Relaxed structures: I4/mcm Zr2Ni(110) on P-3m1 ZrSe2(0001)

4 cells of Zr2Ni(110) on 7 of ZrSe2(0001), with [1-11] along [5-4-10]; the film is strained by −4.1% and −4.7% in the plane and +6.0% along its normal. The learned potential PET-MAD placed the film on the substrate, for up to three pairs of terminations. DFT then relaxed up to 6 Å on each side of the interface, with the rest of the substrate held and the rest of the film rigid, and the same atoms of each slab alone.

The interface (24 Ni, 56 Se and 76 Zr atoms), relaxed in r2SCAN+rVV10:
156
Lattice="-1.898 9.862 0 -7.5918 -6.5747 0 0 0 50.4" pbc="T T F"
Se -7.59 -2.192 6.98
Se -3.795 -2.192 6.98
Se -5.692 1.095 6.98
Se -1.897 1.095 6.98
Se -7.59 4.383 6.98
Se -3.795 4.383 6.98
Se -1.897 7.67 6.98
Zr -5.699 -3.296 8.542
Zr -7.597 -0.009 8.542
Zr -3.801 -0.009 8.542
Zr -5.699 3.279 8.542
Zr -1.903 3.279 8.542
Zr -3.801 6.566 8.542
Zr -1.903 9.853 8.542
Se -7.593 -4.382 10.1
Se -5.695 -1.094 10.1
Se -1.899 -1.095 10.1
Se -7.593 2.193 10.1
Se -3.797 2.193 10.1
Se -5.695 5.48 10.1
Se -1.899 5.48 10.1
Se -7.592 -2.192 13.118
Se -3.796 -2.192 13.118
Se -5.694 1.096 13.118
Se -1.898 1.096 13.118
Se -7.592 4.383 13.118
Se -3.796 4.383 13.118
Se -1.898 7.67 13.118
Zr -5.694 -3.287 14.686
Zr -7.592 0 14.686
Zr -3.796 0 14.686
Zr 0 0 14.686
Zr -5.694 3.287 14.686
Zr -1.898 3.287 14.686
Zr -3.796 6.575 14.686
Se -7.592 -4.383 16.253
Se -5.694 -1.096 16.253
Se -1.898 -1.096 16.253
Se -7.592 2.192 16.253
Se -3.796 2.192 16.253
Se -5.694 5.479 16.253
Se -1.898 5.479 16.253
Se -7.592 -2.192 19.311
Se -3.796 -2.192 19.311
Se -5.694 1.096 19.311
Se -1.898 1.096 19.311
Se -7.592 4.383 19.311
Se -3.796 4.383 19.311
Se -1.898 7.67 19.311
Zr -5.694 -3.287 20.878
Zr -7.592 0 20.878
Zr -3.796 0 20.878
Zr 0 0 20.878
Zr -5.694 3.287 20.878
Zr -1.898 3.287 20.878
Zr -3.796 6.575 20.878
Se -7.592 -4.383 22.446
Se -5.694 -1.096 22.446
Se -1.898 -1.096 22.446
Se -7.592 2.192 22.446
Se -3.796 2.192 22.446
Se -5.694 5.479 22.446
Se -1.898 5.479 22.446
Se -5.778 0.946 25.44
Se -3.635 4.362 25.43
Se -7.654 4.529 25.425
Se -3.848 -2.276 25.534
Se -7.594 -2.2 25.465
Se -1.946 1.166 25.529
Se -1.793 7.655 25.516
Zr -5.691 3.279 26.581
Zr -3.876 -0.096 26.94
Zr -0.025 0.102 26.896
Zr -3.674 6.543 26.909
Zr -7.562 -0.245 27.245
Zr -1.707 3.409 27.241
Zr -5.904 -3.191 27.253
Se -7.441 2.211 28.43
Se -3.891 2.297 28.429
Se -5.748 5.334 28.434
Se -1.854 -1.121 28.518
Se -7.693 -4.618 28.919
Se -2.042 5.669 28.925
Se -5.458 -1.073 28.959
Zr -7.61 -2.207 30.289
Zr -5.534 -4.419 30.638
Zr -3.038 3.709 30.648
Zr -6.776 0.731 30.66
Zr -3.939 0.888 30.727
Zr -8.792 2.851 30.675
Zr -4.501 6.017 30.718
Zr -2.064 -1.056 31.132
Zr -1.039 1.732 31.897
Zr -4.865 -1.752 32.001
Zr -1.855 6.563 32.036
Zr -5.746 3.265 32.155
Ni -7.186 -0.874 32.911
Ni -1.451 4.057 32.89
Ni -5.333 0.775 33.042
Ni -3.395 2.414 33.028
Ni -8.138 4.138 32.965
Ni -6.181 5.736 33.031
Ni -4.309 7.345 33.174
Ni -2.413 9.086 33.155
Zr -6.704 -3.319 33.843
Zr -2.964 0.014 33.943
Zr -7.657 1.632 33.894
Zr -3.781 4.879 33.856
Zr -7.657 -5.984 35.441
Zr -8.61 -1.09 35.413
Zr -5.774 -0.605 35.421
Zr -1.945 2.723 35.424
Zr -6.674 4.35 35.423
Zr -3.887 -2.732 35.461
Zr -4.826 2.198 35.456
Zr -2.886 7.643 35.454
Zr -6.704 -3.298 36.974
Zr -2.908 -0.01 36.974
Zr -7.653 1.633 36.974
Zr -3.857 4.921 36.974
Ni -7.18 -0.834 37.862
Ni -5.282 0.81 37.861
Ni -3.384 2.454 37.862
Ni -8.129 4.097 37.862
Ni -1.486 4.097 37.861
Ni -6.231 5.741 37.861
Ni -4.333 7.385 37.862
Ni -2.436 9.028 37.861
Zr -4.806 -1.654 38.757
Zr -1.01 1.633 38.757
Zr -5.755 3.276 38.757
Zr -1.959 6.564 38.757
Zr -5.769 -4.378 40.321
Zr -7.641 -2.216 40.322
Zr -1.973 -1.091 40.321
Zr -6.718 0.553 40.321
Zr -3.845 1.071 40.322
Zr -8.59 2.714 40.322
Zr -2.922 3.84 40.321
Zr -4.794 6.002 40.322
Zr -4.808 -1.652 41.755
Zr -1.012 1.636 41.755
Zr -5.756 3.279 41.755
Zr -1.961 6.567 41.755
Ni -7.182 -0.831 42.696
Ni -5.282 0.811 42.697
Ni -3.386 2.456 42.696
Ni -8.131 4.1 42.696
Ni -1.486 4.099 42.697
Ni -6.231 5.743 42.697
Ni -4.335 7.387 42.696
Ni -2.436 9.03 42.697
Zr -6.702 -3.297 43.431
Zr -2.906 -0.009 43.431
Zr -7.651 1.634 43.431
Zr -3.855 4.922 43.431

The strained slab of I4/mcm Zr2Ni(110) alone (24 Ni and 48 Zr atoms), relaxed in r2SCAN+rVV10:
72
Lattice="-1.898 9.862 0 -7.5918 -6.5747 0 0 0 25.92" pbc="T T F"
Zr -5.805 -4.343 6.604
Zr -7.591 -2.289 6.605
Zr -2.009 -1.056 6.604
Zr -6.754 0.588 6.604
Zr -3.795 0.998 6.605
Zr -8.54 2.642 6.605
Zr -2.958 3.875 6.604
Zr -4.744 5.929 6.605
Zr -4.8 -1.673 7.862
Zr -1.004 1.615 7.862
Zr -5.749 3.258 7.862
Zr -1.953 6.546 7.862
Ni -7.173 -0.851 8.899
Ni -5.274 0.792 8.92
Ni -3.377 2.436 8.899
Ni -8.121 4.08 8.899
Ni -1.479 4.08 8.92
Ni -6.223 5.723 8.92
Ni -4.326 7.367 8.899
Ni -2.428 9.011 8.92
Zr -6.697 -3.317 9.738
Zr -2.901 -0.03 9.738
Zr -7.646 1.614 9.738
Zr -3.851 4.901 9.738
Zr -7.659 -6.033 11.297
Zr -3.863 -2.746 11.297
Zr -8.608 -1.102 11.297
Zr -5.736 -0.601 11.297
Zr -4.812 2.185 11.297
Zr -1.94 2.686 11.297
Zr -6.685 4.33 11.297
Zr -2.889 7.617 11.297
Zr -6.697 -3.317 12.833
Zr -2.901 -0.03 12.833
Zr -7.646 1.614 12.833
Zr -3.85 4.901 12.833
Ni -7.173 -0.853 13.722
Ni -5.275 0.79 13.72
Ni -3.377 2.434 13.722
Ni -8.122 4.078 13.722
Ni -1.48 4.078 13.72
Ni -6.224 5.721 13.72
Ni -4.326 7.365 13.722
Ni -2.429 9.009 13.72
Zr -4.799 -1.674 14.617
Zr -1.003 1.613 14.617
Zr -5.747 3.257 14.617
Zr -1.952 6.544 14.617
Zr -5.762 -4.397 16.18
Zr -7.634 -2.236 16.181
Zr -1.966 -1.11 16.18
Zr -6.711 0.533 16.18
Zr -3.839 1.051 16.181
Zr -8.583 2.695 16.181
Zr -2.915 3.821 16.18
Zr -4.787 5.982 16.181
Zr -4.801 -1.671 17.615
Zr -1.005 1.616 17.615
Zr -5.749 3.26 17.615
Zr -1.954 6.547 17.615
Ni -7.175 -0.851 18.555
Ni -5.275 0.792 18.556
Ni -3.379 2.436 18.555
Ni -8.124 4.08 18.555
Ni -1.48 4.079 18.556
Ni -6.224 5.723 18.556
Ni -4.328 7.367 18.555
Ni -2.429 9.01 18.556
Zr -6.695 -3.316 19.291
Zr -2.899 -0.029 19.291
Zr -7.644 1.615 19.291
Zr -3.848 4.902 19.291

The interface (24 Ni, 56 Se and 76 Zr atoms), relaxed in r2SCAN+rVV10:
156
Lattice="-1.898 9.862 0 -7.5918 -6.5747 0 0 0 50.4" pbc="T T F"
Se -7.59 -2.192 7.085
Se -3.795 -2.192 7.085
Se -5.692 1.095 7.085
Se -1.897 1.095 7.085
Se -7.59 4.383 7.085
Se -3.795 4.383 7.085
Se -1.897 7.67 7.085
Zr -5.699 -3.296 8.647
Zr -7.597 -0.009 8.647
Zr -3.801 -0.009 8.647
Zr -5.699 3.279 8.647
Zr -1.903 3.279 8.647
Zr -3.801 6.566 8.647
Zr -1.903 9.853 8.647
Se -7.593 -4.382 10.205
Se -5.695 -1.094 10.205
Se -1.899 -1.095 10.205
Se -7.593 2.193 10.205
Se -3.797 2.193 10.205
Se -5.695 5.48 10.205
Se -1.899 5.48 10.205
Se -7.592 -2.192 13.223
Se -3.796 -2.192 13.223
Se -5.694 1.096 13.223
Se -1.898 1.096 13.223
Se -7.592 4.383 13.223
Se -3.796 4.383 13.223
Se -1.898 7.67 13.223
Zr -5.694 -3.287 14.791
Zr -7.592 0 14.791
Zr -3.796 0 14.791
Zr 0 0 14.791
Zr -5.694 3.287 14.791
Zr -1.898 3.287 14.791
Zr -3.796 6.575 14.791
Se -7.592 -4.383 16.359
Se -5.694 -1.096 16.359
Se -1.898 -1.096 16.359
Se -7.592 2.192 16.359
Se -3.796 2.192 16.359
Se -5.694 5.479 16.359
Se -1.898 5.479 16.359
Se -7.592 -2.192 19.416
Se -3.796 -2.192 19.416
Se -5.694 1.096 19.416
Se -1.898 1.096 19.416
Se -7.592 4.383 19.416
Se -3.796 4.383 19.416
Se -1.898 7.67 19.416
Zr -5.694 -3.287 20.983
Zr -7.592 0 20.983
Zr -3.796 0 20.983
Zr 0 0 20.983
Zr -5.694 3.287 20.983
Zr -1.898 3.287 20.983
Zr -3.796 6.575 20.983
Se -7.592 -4.383 22.551
Se -5.694 -1.096 22.551
Se -1.898 -1.096 22.551
Se -7.592 2.192 22.551
Se -3.796 2.192 22.551
Se -5.694 5.479 22.551
Se -1.898 5.479 22.551
Se -3.892 -2.101 25.531
Se -1.858 7.684 25.514
Se -7.679 -2.197 25.61
Se -5.732 1.139 25.565
Se -1.982 1.109 25.619
Se -3.906 4.346 25.573
Se -7.616 4.387 25.605
Zr -3.844 6.628 26.859
Zr -5.738 -3.232 27.071
Zr -2.057 3.27 27.126
Zr -1.909 9.843 27.062
Zr -7.503 0.029 27.174
Zr -3.943 0.095 27.221
Zr -5.782 3.184 27.263
Se -2.078 -1.199 28.689
Se -5.459 5.465 28.734
Se -1.97 5.749 28.669
Se -7.708 -4.347 28.831
Se -7.823 2.249 28.833
Se -5.727 -1.304 28.853
Se -3.794 2.25 28.949
Zr -5.864 0.993 30.137
Zr -5.48 -3.898 30.476
Zr -0.542 -0.115 30.524
Zr -2.018 3.889 30.518
Ni -2.46 6.662 31.194
Ni -5.418 -1.429 31.324
Ni -4.573 5.093 31.257
Ni -3.374 0.19 31.351
Ni -8.114 1.775 31.392
Ni -6.448 3.515 31.436
Ni -7.422 -3.059 31.696
Ni -1.569 1.782 31.744
Zr -2.947 -2.28 32.097
Zr -4.129 2.551 32.24
Zr -7.778 -0.609 32.281
Zr -6.69 -5.547 32.66
Zr -3.026 5.31 33.61
Zr -4.904 -0.123 33.725
Zr -2.086 8.07 33.69
Zr -5.802 -2.79 33.841
Zr -6.806 2.047 33.837
Zr -5.832 4.85 33.759
Zr -2.076 0.371 33.858
Zr -1.14 3.162 33.979
Zr -2.982 -2.34 35.236
Zr -7.784 -0.631 35.315
Zr -3.998 2.626 35.323
Zr -6.788 -5.626 35.417
Ni -7.285 -3.136 36.241
Ni -5.387 -1.492 36.24
Ni -3.489 0.152 36.241
Ni -8.234 1.795 36.241
Ni -1.591 1.795 36.24
Ni -6.336 3.439 36.24
Ni -4.438 5.083 36.241
Ni -2.54 6.726 36.24
Zr -4.909 -3.956 37.126
Zr -1.113 -0.669 37.126
Zr -5.858 0.975 37.126
Zr -2.062 4.262 37.126
Zr -7.755 -4.508 38.666
Zr -6.813 -1.762 38.668
Zr -3.959 -1.221 38.666
Zr -8.704 0.423 38.666
Zr -3.017 1.526 38.668
Zr -7.761 3.169 38.668
Zr -4.908 3.71 38.666
Zr -3.966 6.457 38.668
Zr -4.912 -3.956 40.233
Zr -1.116 -0.668 40.233
Zr -5.861 0.975 40.233
Zr -2.065 4.263 40.233
Ni -7.285 -3.133 41.055
Ni -5.385 -1.489 41.056
Ni -3.489 0.154 41.055
Ni -8.233 1.798 41.055
Ni -1.589 1.798 41.056
Ni -6.334 3.442 41.056
Ni -4.438 5.085 41.055
Ni -2.538 6.729 41.056
Zr -6.81 -5.599 42.111
Zr -3.014 -2.311 42.111
Zr -7.759 -0.667 42.111
Zr -3.963 2.62 42.111
Zr -5.814 -2.909 43.324
Zr -4.956 -0.065 43.335
Zr -2.018 0.378 43.324
Zr -6.763 2.022 43.324
Zr -1.16 3.223 43.335
Zr -5.905 4.866 43.335
Zr -2.967 5.309 43.324
Zr -2.109 8.154 43.335

The strained slab of I4/mcm Zr2Ni(110) alone (24 Ni and 48 Zr atoms), relaxed in r2SCAN+rVV10:
72
Lattice="-1.898 9.862 0 -7.5918 -6.5747 0 0 0 25.92" pbc="T T F"
Zr -4.957 -3.939 6.68
Zr -1.161 -0.652 6.68
Zr -5.906 0.992 6.68
Zr -2.11 4.279 6.68
Ni -7.33 -3.117 7.326
Ni -5.432 -1.474 7.338
Ni -3.534 0.17 7.326
Ni -8.279 1.814 7.326
Ni -1.636 1.814 7.338
Ni -6.381 3.457 7.338
Ni -4.483 5.101 7.326
Ni -2.585 6.745 7.338
Zr -6.855 -5.583 8.303
Zr -3.06 -2.296 8.303
Zr -7.804 -0.652 8.303
Zr -4.008 2.635 8.303
Zr -5.894 -2.856 9.744
Zr -4.97 -0.091 9.743
Zr -2.098 0.431 9.744
Zr -6.843 2.075 9.744
Zr -1.174 3.196 9.743
Zr -5.919 4.839 9.743
Zr -3.047 5.362 9.744
Zr -2.123 8.127 9.743
Zr -6.855 -5.583 11.307
Zr -3.059 -2.296 11.307
Zr -7.804 -0.652 11.307
Zr -4.008 2.636 11.307
Ni -7.331 -3.119 12.198
Ni -5.433 -1.475 12.197
Ni -3.535 0.169 12.198
Ni -8.28 1.812 12.198
Ni -1.637 1.812 12.197
Ni -6.382 3.456 12.197
Ni -4.484 5.1 12.198
Ni -2.586 6.744 12.197
Zr -4.955 -3.939 13.083
Zr -1.159 -0.652 13.083
Zr -5.904 0.992 13.083
Zr -2.108 4.279 13.083
Zr -7.8 -4.491 14.623
Zr -6.858 -1.745 14.625
Zr -4.004 -1.204 14.623
Zr -8.749 0.44 14.623
Zr -3.062 1.543 14.625
Zr -7.807 3.186 14.625
Zr -4.953 3.727 14.623
Zr -4.011 6.474 14.625
Zr -4.957 -3.939 16.189
Zr -1.161 -0.651 16.189
Zr -5.906 0.992 16.189
Zr -2.11 4.279 16.189
Ni -7.33 -3.116 17.012
Ni -5.431 -1.472 17.013
Ni -3.534 0.171 17.012
Ni -8.279 1.815 17.012
Ni -1.635 1.815 17.013
Ni -6.38 3.459 17.013
Ni -4.483 5.102 17.012
Ni -2.584 6.746 17.013
Zr -6.856 -5.582 18.068
Zr -3.06 -2.294 18.068
Zr -7.805 -0.65 18.068
Zr -4.009 2.637 18.068
Zr -5.859 -2.892 19.281
Zr -5.002 -0.048 19.292
Zr -2.063 0.395 19.281
Zr -6.808 2.039 19.281
Zr -1.206 3.24 19.292
Zr -5.951 4.883 19.292
Zr -3.012 5.326 19.281
Zr -2.155 8.171 19.292
